Relaxed surfaces of Hf3Sn (I4/mmm)

Miller indices refer to the conventional cell with roughly a = 4.3 Å, c = 9.5 Å. A slab's termination, or an adsorbate's site, needn't be the most stable one. Unless it was free, the lattice is the bulk crystal's, which may come from another functional.

A (112) slab (18 Hf and 6 Sn atoms), relaxed in r2SCAN+rVV10:
24
Lattice="5.5794 0 0 0 6.061 0 0 0 27.7226" pbc="T T F"
Sn 0.091 3.031 7.291
Hf 0.069 0 7.597
Hf 2.851 1.471 7.62
Hf 2.851 4.59 7.62
Hf 3.933 3.031 9.979
Sn 3.949 0 10.071
Hf 1.142 1.495 10.053
Hf 1.142 4.566 10.053
Hf 2.283 0 12.607
Hf 5.078 1.518 12.592
Sn 2.305 3.031 12.576
Hf 5.078 4.543 12.592
Sn 0.623 0 15.147
Hf 3.43 1.513 15.131
Hf 0.646 3.031 15.116
Hf 3.43 4.548 15.131
Hf 4.575 0 17.744
Hf 1.787 1.536 17.67
Sn 4.559 3.031 17.651
Hf 1.787 4.525 17.67
Hf 0.078 1.559 20.102
Hf 2.859 3.031 20.126
Hf 0.078 4.502 20.102
Sn 2.837 0 20.432

A (001) slab (9 Hf and 3 Sn atoms), relaxed in r2SCAN+rVV10 with the first 4 atoms held:
12
Lattice="4.2858 0 0 0 4.2858 0 0 0 26.7116" pbc="T T F"
Sn 0 0 12.185
Hf 2.143 2.143 12.185
Hf 2.143 0 14.527
Hf 0 2.143 14.527
Sn 2.143 2.143 7.504
Hf 0 0 7.589
Hf 2.143 0 9.813
Hf 0 2.143 9.813
Sn 2.143 2.143 16.844
Hf 0 0 16.882
Hf 2.143 0 19.081
Hf 0 2.143 19.081

A (100) slab (21 Hf and 7 Sn atoms), relaxed in r2SCAN+rVV10:
28
Lattice="4.2858 0 0 0 9.3693 0 0 0 27.8574" pbc="T T F"
Sn 0 4.685 7.39
Hf 0 0 7.549
Hf 2.143 2.397 7.573
Hf 2.143 6.973 7.573
Sn 2.143 0 9.616
Hf 0 2.303 9.64
Hf 2.143 4.685 9.595
Hf 0 7.066 9.64
Hf 0 0 11.801
Hf 2.143 2.328 11.79
Sn 0 4.685 11.762
Hf 2.143 7.041 11.79
Sn 2.143 0 13.929
Hf 0 2.333 13.929
Hf 2.143 4.685 13.929
Hf 0 7.036 13.929
Hf 0 0 16.056
Hf 2.143 2.328 16.068
Sn 0 4.685 16.095
Hf 2.143 7.041 16.068
Sn 2.143 0 18.242
Hf 0 2.303 18.217
Hf 0 7.066 18.217
Hf 2.143 4.685 18.263
Hf 0 0 20.308
Hf 2.143 2.397 20.284
Hf 2.143 6.973 20.284
Sn 0 4.685 20.467

A (114) slab (21 Hf and 7 Sn atoms), relaxed in r2SCAN+rVV10 with the first 12 atoms held:
28
Lattice="6.061 0 0 3.0305 7.6604 0 0 0 27.0463" pbc="T T F"
Hf 3.031 2.865 11.207
Sn 6.061 2.865 11.207
Hf 4.546 5.496 12.133
Hf 7.576 5.496 12.133
Sn 3.031 0.467 13.06
Hf 6.061 0.467 13.06
Hf 1.515 3.098 13.986
Hf 4.546 3.098 13.986
Sn 3.031 5.73 14.913
Hf 6.061 5.73 14.913
Hf 1.515 0.701 15.84
Hf 4.546 0.701 15.84
Sn 3.031 0.189 7.474
Hf 6.061 0.036 7.695
Hf 1.443 2.613 8.559
Hf 4.618 2.613 8.559
Sn 3.031 5.24 9.299
Hf 6.061 5.338 9.263
Hf 1.493 0.225 10.315
Hf 4.568 0.225 10.315
Sn 6.061 3.31 16.7
Hf 3.031 3.333 16.76
Hf 4.553 5.939 17.642
Hf 7.569 5.939 17.642
Hf 6.061 0.94 18.536
Sn 3.031 0.784 18.761
Hf 1.495 3.408 19.3
Hf 4.566 3.408 19.3
